Relaxed crystal structures

GdZnAlGe2 (P3m1), relaxed in r2SCAN:
{"group": "P3m1", "cell": {"a": 4.173, "c": 6.87}, "sites": [["Gd", "1a", 0, 0, 0], ["Zn", "1b", "1/3", "2/3", 0.3469], ["Al", "1c", "2/3", "1/3", 0.6177], ["Ge", "1b", "1/3", "2/3", 0.7394], ["Ge", "1c", "2/3", "1/3", 0.2479]]}

BaRu2Ge2 (I4/mmm), no spin, relaxed in r2SCAN:
{"group": "I4/mmm", "cell": {"a": 4.374, "c": 11.133}, "sites": [["Ba", "2a", 0, 0, 0], ["Ru", "4d", 0, 0.5, 0.25], ["Ge", "4e", 0, 0, 0.3436]]}

KGdRu4Ge4 (P4/mmm), relaxed in PBE:
{"group": "P4/mmm", "cell": {"a": 4.298, "c": 10.724}, "sites": [["Gd", "1a", 0, 0, 0], ["K", "1d", 0.5, 0.5, 0.5], ["Ru", "4i", 0, 0.5, 0.2283], ["Ge", "2h", 0.5, 0.5, 0.1215], ["Ge", "2g", 0, 0, 0.3356]]}

CaGdAu2Ge2 (P3m1), relaxed in r2SCAN:
{"group": "P3m1", "cell": {"a": 4.422, "c": 7.679}, "sites": [["Gd", "1a", 0, 0, 0], ["Ca", "1a", 0, 0, 0.4995], ["Au", "1b", "1/3", "2/3", 0.2713], ["Ge", "1c", "2/3", "1/3", 0.2145], ["Au", "1c", "2/3", "1/3", 0.7817], ["Ge", "1b", "1/3", "2/3", 0.7241]]}

SrGdAu2Ge2 (P-3m1), relaxed in r2SCAN:
{"group": "P-3m1", "cell": {"a": 4.397, "c": 8.442}, "sites": [["Sr", "1a", 0, 0, 0], ["Gd", "1b", 0, 0, 0.5], ["Au", "2d", "1/3", "2/3", 0.2676], ["Ge", "2d", "1/3", "2/3", 0.727]]}

LaGdAu2Ge2 (P3m1), relaxed in r2SCAN:
{"group": "P3m1", "cell": {"a": 4.46, "c": 7.891}, "sites": [["Gd", "1a", 0, 0, 0], ["La", "1a", 0, 0, 0.5043], ["Au", "1b", "1/3", "2/3", 0.2491], ["Ge", "1c", "2/3", "1/3", 0.2136], ["Au", "1c", "2/3", "1/3", 0.7897], ["Ge", "1b", "1/3", "2/3", 0.7304]]}

NaGdAu2Ge2 (P-3m1), relaxed in PBE:
{"group": "P-3m1", "cell": {"a": 4.579, "c": 7.183}, "sites": [["Na", "1a", 0, 0, 0], ["Gd", "1b", 0, 0, 0.5], ["Au", "2d", "1/3", "2/3", 0.2739], ["Ge", "2d", "1/3", "2/3", 0.7295]]}

BaGdAu2Ge2 (P-3m1), relaxed in r2SCAN:
{"group": "P-3m1", "cell": {"a": 4.527, "c": 8.305}, "sites": [["Ba", "1a", 0, 0, 0], ["Gd", "1b", 0, 0, 0.5], ["Au", "2d", "1/3", "2/3", 0.2973], ["Ge", "2d", "1/3", "2/3", 0.7131]]}

CaGdAg2Ge2 (P3m1), relaxed in PBE:
{"group": "P3m1", "cell": {"a": 4.541, "c": 7.479}, "sites": [["Gd", "1a", 0, 0, 0], ["Ca", "1a", 0, 0, 0.5], ["Ag", "1b", "1/3", "2/3", 0.2703], ["Ge", "1c", "2/3", "1/3", 0.2048], ["Ag", "1c", "2/3", "1/3", 0.7768], ["Ge", "1b", "1/3", "2/3", 0.7376]]}

CaGdCu2Ge2 (P-3m1), relaxed in r2SCAN:
{"group": "P-3m1", "cell": {"a": 4.148, "c": 8.116}, "sites": [["Ca", "1a", 0, 0, 0], ["Gd", "1b", 0, 0, 0.5], ["Cu", "2d", "1/3", "2/3", 0.2556], ["Ge", "2d", "1/3", "2/3", 0.7408]]}

CaGdZn2Ge2 (P-3m1), relaxed in r2SCAN:
{"group": "P-3m1", "cell": {"a": 4.2, "c": 8.337}, "sites": [["Ca", "1a", 0, 0, 0], ["Gd", "1b", 0, 0, 0.5], ["Zn", "2d", "1/3", "2/3", 0.2666], ["Ge", "2d", "1/3", "2/3", 0.746]]}
